Relaxed structures from a DFT study of the reaction Si-O + NH3 → Si-NH2 + H-O of one molecule with one Si-O bond in organosilicate glass (SiCOH) with one methyl group to three Si (modelled as Si30C10O55H30)

They can include metastable forms, forms that only their symmetry keeps from distorting, and reference structures, such as a clean host or a free molecule. Many lattices were held, and may come from another functional. Learned potentials proposed many of the starting structures, and made any amorphous part.

A cell of the film with the gas or its products, at a minimum along the reaction's path (10 C, 33 H, 1 N, 55 O and 30 Si atoms), relaxed in r2SCAN+rVV10:
129
Lattice="11.9381 -0.1924 -0.2767 -0.1928 12.2302 -0.2485 -0.2786 -0.251 11.684" pbc="T T T"
C 9.008 9.976 -0.194
O 5.918 3.174 0.007
Si 11.365 4.825 -0.01
Si 4.332 2.835 0.125
O 3.459 4.201 0.086
O 1.307 10.992 0.122
O 2.489 6.613 0.185
Si 7.26 10.391 0.164
H 11.591 1.1 0.492
O 0.913 4.609 0.715
O 7.904 4.785 0.677
O 4.918 7.402 0.679
H 9.635 10.183 0.678
Si 2.427 5.152 0.904
O 7.072 11.833 0.928
H 1.336 1.77 1.013
O 6.683 9.296 1.217
O 10.456 5.296 1.255
C 0.506 1.202 1.443
H 9.418 2.16 1.517
Si 0.816 11.7 1.492
O 4.093 2.183 1.613
Si 9.075 4.609 1.803
Si 5.77 8.122 1.819
O 11.546 10.592 1.846
H 0.129 7.702 1.855
C 9.312 2.865 2.345
H 0.24 1.685 2.388
H 1.686 8.35 2.416
O 6.72 7.04 2.513
Si 6.679 -0.084 2.645
O 2.002 11.669 2.63
C 2.734 5.282 2.706
C 0.648 8.152 2.706
O 5.116 11.324 2.716
O 6.338 1.482 2.799
H 3.656 5.816 2.941
O 4.732 8.714 2.918
Si 4.945 2.291 2.971
H 8.458 2.549 2.951
H 10.217 2.794 2.959
O 8.667 5.444 3.141
H 2.767 4.299 3.182
H 1.904 5.832 3.155
O 5.324 3.847 3.283
Si -0.21 9.659 3.293
H 0.663 7.425 3.525
O 10.248 9.078 3.542
O 7.572 11.727 3.537
Si 7.569 6.454 3.736
Si 4.767 10.103 3.734
O 4.082 1.727 4.211
Si 2.019 11.232 4.198
O 3.349 10.331 4.446
O 0.673 10.378 4.49
O 8.296 7.616 4.575
O 6.566 5.679 4.747
Si 5.579 4.412 4.779
O 5.982 10.035 4.824
Si 9.398 8.756 4.867
Si 7.324 10.95 4.939
H 10.182 5.332 5.197
O 8.619 10.095 5.316
O 2.305 0.289 5.436
O 6.23 3.155 5.578
O 4.213 4.785 5.569
Si 3.575 1.269 5.674
H 9.185 3.116 5.672
H 8.813 1.549 6.084
O 10.369 8.315 6.068
C 10.077 5.475 6.278
O 7.297 -0.209 6.374
N 8.752 2.523 6.376
O 4.722 0.43 6.452
H 9.015 5.509 6.537
O 3.149 2.554 6.559
O 0.602 7.034 6.718
H 10.527 4.626 6.803
Si 10.943 6.996 6.812
Si 7.177 2.968 6.881
Si 3.506 4.102 6.872
O 2.139 4.891 7.205
H 7.446 8.932 7.247
Si 6.077 0.305 7.318
O 3.136 7.294 7.484
Si 1.777 6.414 7.642
O 7.139 4.37 7.693
O 6.563 1.776 7.801
H 9.649 2.814 7.769
O 4.535 4.19 8.137
O 5.673 6.561 8.078
C 7.62 9.35 8.244
H 8.441 10.068 8.172
O 5.691 11.532 8.306
O 10.811 7.24 8.423
H 1.959 9.502 8.366
Si 5.896 5.015 8.531
Si 4.405 7.509 8.472
O 4.827 9.057 8.46
O 10.042 3.103 8.634
H 0.792 10.765 8.766
H 7.952 8.52 8.877
Si 6.048 10.048 8.895
C 1.705 10.265 9.11
H 2.515 11.001 9.108
O 1.222 6.432 9.171
H 8.873 0.237 9.389
H 3.689 1.832 9.514
H 10.556 0.271 9.949
O 3.932 6.99 9.918
Si -0.101 7.055 9.906
Si 9.473 2.507 10.017
C 9.553 0.669 10.133
O 6.24 4.913 10.101
O 7.911 2.892 10.322
C 3.545 1.397 10.509
O 6.055 10.169 10.514
H 4.154 0.489 10.575
H 2.492 1.115 10.609
O 11.14 5.785 10.602
H 9.146 10.268 10.64
O 0.279 8.399 10.729
Si 1.442 9.557 10.786
H 9.212 0.331 11.117
O 10.393 3.224 11.143
Si 6.863 3.81 11.129
H 8.811 8.652 11.275
Si 3.38 7.353 11.382
O 2.8 8.861 11.387

A cell of the film after the reaction (10 C, 33 H, 1 N, 55 O and 30 Si atoms), relaxed in r2SCAN+rVV10:
129
Lattice="11.9381 -0.1924 -0.2767 -0.1928 12.2302 -0.2485 -0.2786 -0.251 11.684" pbc="T T T"
C 9.01 9.966 -0.194
O 5.92 3.169 0.006
Si 11.367 4.82 -0.017
Si 4.334 2.83 0.124
O 3.461 4.196 0.088
O 1.307 10.989 0.131
O 2.49 6.608 0.184
Si 7.264 10.389 0.168
H 11.627 1.105 0.45
O 0.914 4.603 0.711
O 7.904 4.782 0.672
O 4.92 7.398 0.681
H 9.639 10.171 0.677
Si 2.427 5.147 0.903
O 7.082 11.83 0.935
H 1.356 1.784 1.052
O 10.458 5.289 1.248
O 6.684 9.292 1.219
C 0.511 1.207 1.439
H 9.426 2.157 1.516
Si 0.816 11.705 1.497
O 4.097 2.177 1.612
Si 9.076 4.606 1.798
Si 5.77 8.119 1.822
H 0.112 7.711 1.853
O 11.541 10.606 1.854
C 9.311 2.863 2.342
H 0.199 1.68 2.376
H 1.675 8.355 2.401
O 6.717 7.037 2.518
Si 6.683 -0.086 2.649
O 2.002 11.673 2.635
C 2.734 5.277 2.705
C 0.639 8.159 2.7
O 5.119 11.322 2.716
O 6.341 1.48 2.802
H 8.452 2.546 2.942
H 3.672 5.785 2.936
O 4.73 8.714 2.918
Si 4.947 2.288 2.971
H 10.211 2.794 2.965
O 8.672 5.444 3.135
H 2.742 4.295 3.185
H 1.921 5.852 3.155
O 5.325 3.845 3.283
Si -0.213 9.666 3.295
H 0.658 7.432 3.52
O 10.245 9.085 3.545
O 7.574 11.726 3.543
Si 7.573 6.45 3.736
Si 4.767 10.102 3.735
O 4.082 1.725 4.21
Si 2.02 11.234 4.201
O 3.349 10.332 4.446
O 0.674 10.379 4.493
O 8.299 7.613 4.574
O 6.575 5.67 4.749
Si 5.578 4.41 4.779
O 5.981 10.034 4.825
Si 9.397 8.756 4.869
Si 7.322 10.948 4.945
H 10.199 5.314 5.213
O 8.615 10.091 5.322
O 2.307 0.291 5.439
O 6.215 3.15 5.584
O 4.212 4.792 5.564
Si 3.576 1.272 5.675
H 9.174 3.14 5.664
H 8.81 1.566 6.054
O 10.369 8.316 6.069
C 10.079 5.476 6.29
O 7.294 -0.212 6.38
N 8.748 2.535 6.362
O 4.723 0.438 6.458
H 9.012 5.522 6.532
O 3.147 2.56 6.553
O 0.603 7.04 6.719
H 10.513 4.633 6.836
Si 10.944 6.999 6.815
Si 7.173 2.971 6.88
Si 3.505 4.107 6.867
O 2.138 4.897 7.201
H 7.439 8.944 7.246
Si 6.078 0.308 7.324
O 3.137 7.299 7.486
Si 1.778 6.418 7.642
O 7.136 4.374 7.69
O 6.571 1.777 7.805
H 9.645 2.806 7.756
O 4.532 4.194 8.134
O 5.673 6.564 8.081
C 7.615 9.35 8.246
H 8.443 10.061 8.183
O 5.688 11.536 8.312
O 10.814 7.247 8.425
H 1.936 9.505 8.369
Si 5.894 5.017 8.53
Si 4.405 7.513 8.476
O 4.825 9.061 8.467
O 10.039 3.091 8.622
H 0.806 10.795 8.792
H 7.937 8.512 8.873
Si 6.046 10.052 8.9
C 1.709 10.269 9.121
H 2.537 10.984 9.115
O 1.224 6.433 9.171
H 8.872 0.232 9.38
H 3.685 1.839 9.512
H 10.555 0.267 9.939
O 3.932 6.992 9.921
Si -0.099 7.057 9.908
Si 9.471 2.501 10.008
C 9.552 0.663 10.126
O 6.236 4.909 10.099
O 7.911 2.889 10.317
C 3.545 1.396 10.504
O 6.056 10.172 10.519
H 4.156 0.488 10.561
H 2.492 1.113 10.605
O 11.143 5.783 10.598
H 9.149 10.258 10.64
O 0.283 8.397 10.734
Si 1.445 9.556 10.795
H 9.213 0.322 11.109
O 10.395 3.221 11.13
Si 6.863 3.807 11.126
H 8.807 8.643 11.274
Si 3.381 7.35 11.385
O 2.802 8.859 11.397

A cell of the film after the gas was taken out (10 C, 30 H, 55 O and 30 Si atoms), relaxed in r2SCAN+rVV10:
125
Lattice="11.9381 -0.1924 -0.2767 -0.1928 12.2302 -0.2485 -0.2786 -0.251 11.684" pbc="T T T"
Si 3.54 7.633 -0.156
C 9.108 9.694 -0.189
O 2.995 9.157 -0.055
O 5.789 3.062 0.041
O 1.274 11.107 0.024
O 3.348 4.122 0.118
O 0.758 4.535 0.156
O 2.384 6.584 0.241
Si 7.412 10.197 0.284
H -0.001 1.508 0.357
Si 4.228 2.783 0.369
O 10.303 5.044 0.727
H 9.745 9.682 0.697
Si 2.179 5.05 0.76
O 4.806 7.388 0.8
O 7.707 4.651 0.881
O 7.407 11.623 1.093
H 1.448 2.012 1.229
C 0.557 1.383 1.289
O 6.785 9.088 1.296
Si 0.839 11.875 1.379
Si 9.096 4.609 1.725
H 11.727 7.649 1.664
H 9.439 2.162 1.756
O 11.549 10.825 1.75
Si 5.76 8.015 1.92
O 4.13 2.454 1.977
H -0.055 1.766 2.11
H 1.422 8.409 2.337
C 9.426 2.973 2.493
O 2.038 11.859 2.505
O 6.471 1.425 2.589
C 2.179 4.971 2.598
O 6.585 6.816 2.588
Si 6.845 -0.135 2.682
C 0.399 8.311 2.72
O 5.265 11.27 2.658
H 2.022 3.945 2.945
O 8.954 5.728 2.907
H 10.394 2.987 3.005
H 3.137 5.318 3.004
H 1.388 5.601 3.016
Si 11.653 9.742 2.965
Si 5.232 2.306 3.141
O 4.829 8.703 3.057
H 8.658 2.73 3.234
O 10.137 9.588 3.503
O 5.845 3.74 3.582
H 0.436 7.641 3.587
Si 7.747 6.506 3.653
O 7.591 11.849 3.736
Si 4.828 10.152 3.756
Si 2.069 11.409 4.07
O 8.301 7.867 4.298
O 3.359 10.462 4.322
O 0.698 10.605 4.382
O 4.584 1.639 4.466
Si 9.369 8.972 4.772
O 7.102 5.637 4.858
O 5.936 10.188 4.95
Si 6.234 4.299 5.051
Si 7.29 11.081 5.13
H 10.17 5.226 5.212
O 2.398 0.463 5.309
O 8.553 10.159 5.505
Si 3.707 1.286 5.781
O 7.162 3.181 5.821
O 10.455 8.34 5.768
O 4.854 4.607 5.856
C 10.116 5.521 6.265
H 9.062 5.627 6.54
O 0.685 7.087 6.496
O 7.237 -0.099 6.577
O 3.273 2.63 6.573
Si 11.027 7.078 6.596
O 4.603 0.358 6.762
Si 3.709 4.147 6.922
H 10.534 4.703 6.864
O 2.377 5.068 6.887
H 7.379 9.015 7.316
Si 7.37 3.046 7.431
Si 6.02 0.371 7.544
Si 1.852 6.498 7.457
O 3.145 7.483 7.504
O 6.348 1.898 7.979
O 8.85 2.719 8.002
O 6.971 4.507 7.993
O 10.923 7.487 8.175
O 5.579 6.666 8.328
C 7.59 9.349 8.335
H 8.462 10.006 8.3
O 4.371 4.297 8.406
H 2.162 9.641 8.369
Si 4.32 7.655 8.61
O 4.801 9.182 8.629
O 5.761 11.62 8.569
Si 5.725 5.125 8.806
H 1.123 10.989 8.826
O 1.187 6.395 8.949
H 7.862 8.454 8.905
Si 6.079 10.095 9.067
C 1.979 10.382 9.15
H 2.851 11.037 9.2
H 8.689 0.132 9.502
H 10.437 0.423 9.492
Si 9.13 2.512 9.619
Si -0.056 7.197 9.668
C 9.489 0.74 9.94
H 3.643 1.365 9.96
O 3.729 7.14 10.012
O 10.338 3.482 10.098
O 7.777 2.945 10.413
O 6.059 4.986 10.378
O 11.062 6.01 10.352
O 0.396 8.491 10.519
O 6.144 10.121 10.688
Si 1.527 9.649 10.775
H 9.292 10.121 10.772
H 9.517 0.525 11.014
C 3.407 1.13 11.005
H 2.338 0.916 11.067
Si 10.956 4.588 11.108
H 8.829 8.436 11.062
H 3.958 0.222 11.275
Si 6.698 3.785 11.275

A cell of the film with the gas or its products, at a minimum along the reaction's path (10 C, 33 H, 1 N, 55 O and 30 Si atoms), relaxed in r2SCAN+rVV10:
129
Lattice="11.9512 -0.0943 0.067 -0.0942 12.1278 0.0674 0.0664 0.0679 11.9111" pbc="T T T"
Si 2.765 2.257 0.244
O 2.586 5.744 0.234
Si 9.547 11.668 0.287
O 2.977 10.515 0.456
C 7.853 11.018 0.549
O 8.871 3.492 0.651
Si 8.429 5.058 0.755
O 3.482 0.937 0.854
O 9.768 5.984 0.915
H 7.879 9.972 0.873
O 0.355 6.847 1.269
H 7.315 11.6 1.304
O 1.857 2.894 1.401
O 11.63 4.258 1.528
Si 2.702 11.701 1.523
O 10.451 11.506 1.643
O 1.098 11.971 1.596
Si 11.105 5.759 1.788
H 6.379 4.741 2.049
O 11.513 1.762 2.158
Si 0.485 3.169 2.175
C 7.314 5.294 2.195
Si 11.755 0.172 2.288
H 7.067 6.353 2.318
H 4.362 2.312 3.022
H 7.786 4.94 3.119
H 9.755 8.544 3.116
H 4.386 10.922 3.151
C 3.318 11.159 3.164
H 5.309 0.845 3.306
O 10.743 5.966 3.344
H 6.08 2.428 3.421
H 2.778 10.24 3.424
H 8.581 10.824 3.436
H 11.49 8.478 3.45
C 5.158 1.873 3.634
H 10.625 9.997 3.631
O 0.868 3.555 3.688
C 10.543 8.922 3.775
H 8.098 0.266 3.947
H 5.548 6.087 3.947
O 11.727 11.966 3.934
H 3.124 11.888 3.955
H 7.005 10.948 4.232
C 8.036 11.322 4.24
O 2.758 4.973 4.825
H 4.56 7.295 4.769
Si 10.643 5.622 4.919
C 5.173 6.401 4.924
Si 1.303 4.306 5.045
O 9.758 4.285 5.123
O 10.822 1.945 5.17
Si 11.453 0.465 5.314
Si 4.814 2.056 5.428
O 0.194 5.432 5.408
Si 10.219 8.52 5.536
H 6.029 6.67 5.55
Si 4.144 5.087 5.681
O 9.964 6.894 5.672
O 4.903 3.652 5.75
O 3.355 1.485 5.899
O 8.363 2.099 5.911
Si 8.778 11.015 5.905
Si 9.769 2.9 5.975
H 7.334 4.631 6.01
O 0.868 0.64 6.112
O 8.949 9.391 6.134
O 10.285 11.619 6.073
O 5.911 1.248 6.307
O 1.409 3.24 6.255
O 11.54 8.883 6.412
H 4.484 9.066 6.376
Si 1.932 1.75 6.619
Si 7.415 1.223 6.901
N 7.775 4.767 6.917
H 8.149 5.714 6.926
O 7.841 11.799 7.003
H 4.291 10.684 7.067
O 3.775 5.448 7.212
C 4.485 9.633 7.312
O 10.334 3.037 7.48
H 7.04 4.703 7.618
H 5.486 9.568 7.748
O 1.722 9.192 7.826
Si 0.109 9.104 7.858
O 2.063 1.646 8.229
O 1.347 5.923 8.154
H 5.96 6.813 8.273
O 7.44 1.887 8.363
Si 2.931 5.934 8.474
Si 3.207 9.009 8.467
O 11.434 10.312 8.647
H 7.659 6.996 8.771
O 11.562 7.731 8.787
H 5.028 0.637 8.933
Si 10.699 3.613 8.937
O 10.803 5.23 8.896
O 3.399 7.434 8.857
Si 0.08 6.333 9.089
C 6.63 6.896 9.131
H 4.133 2.102 9.32
O 0.209 3.173 9.327
Si 1.085 1.835 9.513
O 0.072 0.591 9.618
C 4.973 1.48 9.629
Si 6.551 2.412 9.628
O 6.368 4.046 9.557
O 3.218 4.938 9.712
H 6.377 7.818 9.667
O 3.289 9.818 9.878
O 9.609 3.177 10.028
Si 11.638 11.07 10.055
Si 6.497 5.496 10.313
H 4.767 1.072 10.621
O 0.543 6.295 10.64
O 0.924 10.521 10.794
O 1.964 1.933 10.854
O 7.419 2.099 10.972
O 10.315 10.938 10.966
Si 3.736 4.997 11.248
Si 2.313 9.806 11.167
Si 8.945 2.505 11.337
O 7.799 5.547 11.27
O 5.19 5.69 11.29
H 7.35 11.137 11.527
O 2.012 8.293 11.623
O 9.744 1.189 11.774
O 3.907 3.474 11.781
Si 1.411 6.834 11.893

A cell of the film with the gas or its products, at a minimum along the reaction's path (10 C, 33 H, 1 N, 55 O and 30 Si atoms), relaxed in r2SCAN+rVV10:
129
Lattice="11.9512 -0.0943 0.067 -0.0942 12.1278 0.0674 0.0664 0.0679 11.9111" pbc="T T T"
Si 2.895 2.247 0.125
H 6.24 8.564 0.222
O 2.582 5.571 0.3
O 2.896 10.441 0.32
O 8.769 3.642 0.41
C 7.761 11.295 0.381
O 3.543 0.856 0.655
Si 8.449 5.218 0.689
H 7.719 10.284 0.791
O 9.873 6.004 0.855
H 7.266 11.976 1.081
O 0.426 6.837 1.238
O 1.975 2.799 1.321
O 11.777 4.239 1.347
Si 2.684 11.671 1.346
O 10.429 11.625 1.39
O 1.091 12.008 1.374
Si 11.195 5.7 1.708
Si 0.597 3.158 2.048
Si 11.756 0.2 2.083
O 11.559 1.797 2.052
H 6.468 4.879 2.062
C 7.447 5.342 2.223
H 7.285 6.387 2.507
H 4.403 2.142 2.931
H 10.114 8.398 2.879
H 8.873 10.723 3.01
H 4.311 10.855 3.006
C 3.255 11.142 3.007
H 7.934 4.834 3.063
H 5.417 0.729 3.25
O 10.812 5.731 3.272
H 2.673 10.254 3.284
H 6.102 2.355 3.369
H 11.79 8.208 3.413
H 8.299 0.126 3.518
H 11.017 9.782 3.518
C 5.206 1.752 3.565
O 0.962 3.555 3.567
C 10.844 8.711 3.633
H 7.223 10.783 3.648
H 5.292 6.011 3.738
O 11.724 11.903 3.711
C 8.239 11.174 3.773
H 3.094 11.894 3.783
Si 10.6 5.436 4.843
C 5.255 6.201 4.812
O 2.718 4.983 4.917
O 10.821 1.818 5.031
Si 1.308 4.205 5.003
H 4.859 7.211 4.961
Si 11.458 0.327 5.121
O 9.62 4.154 5.074
H 6.276 6.179 5.207
Si 4.805 1.913 5.349
Si 10.282 8.34 5.345
O 0.106 5.207 5.419
O 9.95 6.746 5.522
Si 8.81 10.814 5.485
O 4.809 3.498 5.71
Si 4.171 4.999 5.662
O 8.946 9.209 5.727
O 3.358 1.278 5.776
O 10.274 11.463 5.829
O 0.853 0.478 5.949
O 8.354 1.958 5.915
Si 9.77 2.736 5.852
O 1.427 3.054 6.127
O 5.905 1.154 6.268
H 4.604 9.373 6.31
O 11.47 8.746 6.367
Si 1.933 1.563 6.488
O 7.746 11.49 6.508
Si 7.429 0.894 6.742
H 4.292 10.927 7.092
O 3.999 5.382 7.221
O 10.309 2.996 7.343
C 4.515 9.871 7.281
O 1.763 9.19 7.537
H 5.907 3.721 7.667
Si 0.167 9.032 7.748
H 5.489 9.808 7.777
O 2.062 1.463 8.095
H 7.494 3.958 8.052
O 1.609 5.835 8.178
O 7.566 1.122 8.333
Si 3.202 9.102 8.297
N 6.588 3.672 8.426
Si 3.202 5.987 8.467
H 4.724 0.731 8.601
O 11.495 10.228 8.575
O 11.05 5.149 8.699
O 3.53 7.552 8.665
Si 10.768 3.565 8.779
O 11.8 7.658 8.75
H 6.317 5.311 8.966
Si 0.293 6.248 9.029
Si 6.625 2.135 9.235
O 0.155 2.916 9.2
O 6.232 6.272 9.208
C 4.947 1.43 9.411
Si 1.176 1.697 9.436
H 4.192 2.216 9.384
O 3.058 9.875 9.728
O 0.363 0.359 9.757
O 9.56 3.336 9.806
O 3.538 5.112 9.78
Si 11.631 10.904 10.037
H 4.852 0.889 10.358
O 0.617 6.173 10.615
H 5.406 8.824 10.627
H 7.177 8.904 10.611
O 2.11 2.065 10.689
O 7.358 2.276 10.68
Si 6.404 6.592 10.781
O 10.195 11.012 10.764
O 0.682 10.117 10.887
Si 8.874 2.662 11.102
C 6.317 8.402 11.063
Si 2.219 9.658 11.09
O 7.807 5.965 11.323
Si 3.89 5.025 11.356
H 7.258 11.371 11.357
O 9.702 1.347 11.525
O 2.214 8.106 11.523
O 5.238 5.833 11.672
O 4.075 3.457 11.755
Si 1.486 6.716 11.871
Si 9.552 11.895 11.975

A cell of the film after the reaction (10 C, 33 H, 1 N, 55 O and 30 Si atoms), relaxed in r2SCAN+rVV10:
129
Lattice="11.9512 -0.0943 0.067 -0.0942 12.1278 0.0674 0.0664 0.0679 11.9111" pbc="T T T"
Si 1.326 6.896 0.127
O 2.026 8.345 0.109
C 8.34 10.511 0.142
O 9.089 1.175 0.155
H 8.793 9.517 0.236
O 3.001 10.783 0.24
Si 9.625 11.815 0.166
O 2.508 5.802 0.336
O 8.646 3.737 0.441
Si 8.257 5.312 0.578
O 1.575 2.932 0.693
O 3.532 1.166 0.842
O 9.653 6.156 0.791
H 7.61 10.639 0.947
O 11.446 4.299 1.234
O 0.248 6.861 1.342
Si 2.783 11.876 1.413
O 1.281 0.001 1.477
O 10.566 11.621 1.486
Si 10.941 5.769 1.671
Si 0.471 3.289 1.792
H 6.22 4.975 1.898
C 7.149 5.539 2.03
O 11.545 1.873 2.123
Si 11.818 0.287 2.199
H 6.886 6.594 2.163
H 4.777 2.475 2.731
H 7.639 5.191 2.946
H 10.101 8.555 2.913
H 4.553 11.009 2.885
H 5.616 0.952 3.043
C 3.485 11.228 2.976
H 8.939 10.897 3.116
O 1.164 3.817 3.152
O 10.498 5.756 3.22
H 2.974 10.283 3.195
H 6.442 2.489 3.324
C 5.477 1.972 3.405
H 11.776 8.276 3.404
H 11.091 9.893 3.515
H 8.476 0.353 3.608
C 10.867 8.834 3.645
H 7.3 11.082 3.761
H 3.33 11.897 3.825
O 11.747 12.017 3.827
C 8.342 11.403 3.876
H 5.778 6.367 4.389
Si 1.449 4.398 4.635
O 2.893 5.126 4.646
Si 10.635 5.565 4.817
O 0.261 5.413 5.072
Si 11.53 0.462 5.237
O 10.903 1.957 5.166
Si 4.94 2.073 5.155
O 9.76 4.297 5.311
O 3.455 1.435 5.446
C 5.32 6.452 5.378
H 4.804 7.415 5.434
Si 10.323 8.488 5.364
O 10.059 6.885 5.547
O 4.913 3.636 5.598
Si 8.885 10.99 5.589
O 1.497 3.191 5.704
Si 4.159 5.076 5.694
O 8.993 9.368 5.764
O 0.978 0.625 5.987
O 8.447 2.12 6.026
Si 9.882 2.863 6.043
O 10.356 11.608 5.981
O 5.966 1.27 6.125
H 6.112 6.447 6.135
Si 2.085 1.789 6.235
H 4.029 9.574 6.22
O 11.493 8.918 6.398
O 7.817 11.663 6.618
Si 7.441 1.075 6.756
O 3.545 5.102 7.195
C 4.169 9.922 7.248
H 3.913 10.987 7.267
O 10.432 3.035 7.55
H 5.231 9.826 7.496
O 2.372 1.924 7.821
H 5.198 2.989 7.854
Si 11.889 8.933 7.949
O 1.544 9.082 7.94
O 1.303 5.955 8.214
O 7.417 1.395 8.325
Si 2.911 5.911 8.416
Si 3.09 8.988 8.4
O 3.5 7.415 8.486
O 11.318 7.595 8.674
O 11.289 10.229 8.717
N 5.363 3.044 8.858
H 5.967 4.7 8.911
O 6.153 5.68 8.927
Si 10.855 3.426 9.061
O 0.909 0.294 9.213
Si 1.532 1.776 9.199
O 10.951 5.033 9.235
Si 0.055 6.344 9.173
O 0.362 2.881 9.306
H 4.452 3.175 9.292
H 4.652 0.017 9.376
Si 6.357 1.787 9.503
H 7.41 8.486 9.573
H 5.643 8.66 9.569
O 3.196 5.11 9.791
O 3.189 9.6 9.904
Si 11.843 11.143 9.932
C 5.477 0.266 10.052
O 9.765 2.861 10.088
C 6.489 8.244 10.115
H 6.07 11.541 10.122
Si 6.347 6.43 10.344
O 2.59 1.956 10.406
O 7.226 2.417 10.722
O 0.609 6.65 10.662
O 10.615 11.782 10.742
O 0.796 10.322 10.847
H 5.061 0.357 11.057
O 7.683 5.901 11.108
H 6.529 8.736 11.091
H 7.871 10.606 11.101
Si 2.282 9.802 11.221
Si 8.723 2.593 11.295
Si 3.74 5.22 11.316
O 5.088 6.085 11.368
O 4.02 3.688 11.809
Si 2.968 2.456 11.897

A cell of the film after the gas was taken out (10 C, 30 H, 55 O and 30 Si atoms), relaxed in r2SCAN+rVV10:
125
Lattice="11.9512 -0.0943 0.067 -0.0942 12.1278 0.0674 0.0664 0.0679 11.9111" pbc="T T T"
Si 2.787 2.314 0.244
O 2.632 5.808 0.158
Si 9.567 11.674 0.341
O 3.013 10.577 0.458
C 7.884 11.009 0.637
O 8.797 3.532 0.658
Si 8.403 5.116 0.677
O 3.506 1.005 0.873
O 9.774 5.993 0.875
H 7.921 9.967 0.973
O 0.377 6.778 1.317
O 1.874 2.964 1.392
H 7.345 11.597 1.385
O 11.573 4.213 1.526
O 10.548 11.462 1.636
Si 2.795 11.745 1.557
O 1.196 11.957 1.742
Si 11.078 5.723 1.788
H 6.316 4.858 1.904
C 7.239 5.428 2.06
H 6.974 6.488 2.127
O 11.565 1.73 2.156
Si 0.49 3.165 2.168
Si 11.807 0.148 2.329
H 7.677 5.122 3.016
H 4.633 11.055 3.047
H 4.298 2.537 3.127
H 9.781 8.536 3.099
C 3.552 11.199 3.136
H 5.326 1.107 3.282
O 10.665 5.893 3.343
H 3.109 10.229 3.391
H 8.68 10.911 3.394
H 11.509 8.429 3.46
H 6.006 2.713 3.55
H 10.683 9.973 3.605
C 5.116 2.09 3.703
O 0.858 3.545 3.686
C 10.571 8.903 3.764
H 8.134 0.323 3.922
H 5.463 5.863 3.853
H 3.348 11.882 3.964
O 11.683 11.97 3.981
H 7.062 10.979 4.107
C 8.083 11.373 4.182
O 2.718 4.994 4.835
H 4.849 7.228 4.784
Si 10.577 5.613 4.935
C 5.266 6.219 4.866
Si 1.274 4.3 5.046
O 10.794 1.968 5.204
O 9.631 4.328 5.246
Si 11.415 0.475 5.354
O 0.128 5.387 5.407
H 6.221 6.282 5.397
Si 4.747 2.089 5.504
Si 10.205 8.531 5.523
Si 4.093 5.106 5.717
O 9.952 6.915 5.669
O 3.307 1.415 5.892
Si 8.747 11.023 5.868
O 8.308 2.15 5.979
Si 9.74 2.901 6.011
O 4.729 3.637 5.997
O 8.915 9.402 6.075
O 10.234 11.651 6.116
O 0.811 0.646 6.172
O 5.865 1.256 6.331
O 1.403 3.231 6.255
O 11.494 8.926 6.431
H 4.456 8.927 6.462
Si 1.909 1.739 6.638
Si 7.368 1.202 6.915
O 7.772 11.776 6.946
H 4.306 10.58 7.078
O 3.703 5.693 7.168
C 4.464 9.536 7.371
O 10.246 3.098 7.53
O 1.688 9.168 7.829
H 5.457 9.457 7.822
Si 0.074 9.119 7.875
H 5.877 6.658 8.135
O 2.067 1.661 8.246
O 1.274 5.934 8.174
H 7.639 6.496 8.288
O 7.438 1.79 8.403
Si 2.859 5.975 8.489
Si 3.149 8.998 8.527
O 11.45 10.338 8.683
C 6.711 6.683 8.84
O 11.496 7.75 8.793
H 5.055 0.502 9.035
Si 10.681 3.622 8.992
O 10.754 5.241 8.989
O 3.284 7.445 9.019
Si 0.027 6.364 9.126
H 4.141 1.98 9.317
O 0.211 3.195 9.314
H 6.776 7.69 9.264
Si 1.091 1.862 9.528
O 6.382 3.945 9.549
O 0.068 0.628 9.642
O 3.191 4.897 9.649
C 4.978 1.383 9.681
Si 6.548 2.326 9.663
O 3.205 9.864 9.9
O 9.622 3.126 10.083
Si 11.623 11.109 10.086
Si 6.531 5.444 10.179
H 4.75 1.026 10.688
O 0.528 6.368 10.664
O 1.968 1.968 10.87
O 0.88 10.583 10.886
O 7.424 2.026 11.005
O 10.272 10.994 10.956
O 5.214 5.721 11.131
Si 3.757 5.029 11.168
O 7.829 5.565 11.15
Si 2.277 9.858 11.223
Si 8.926 2.492 11.396
H 7.377 11.112 11.617
O 1.959 8.364 11.731
O 3.929 3.523 11.757
O 9.74 1.211 11.905
Si 1.416 6.868 11.92
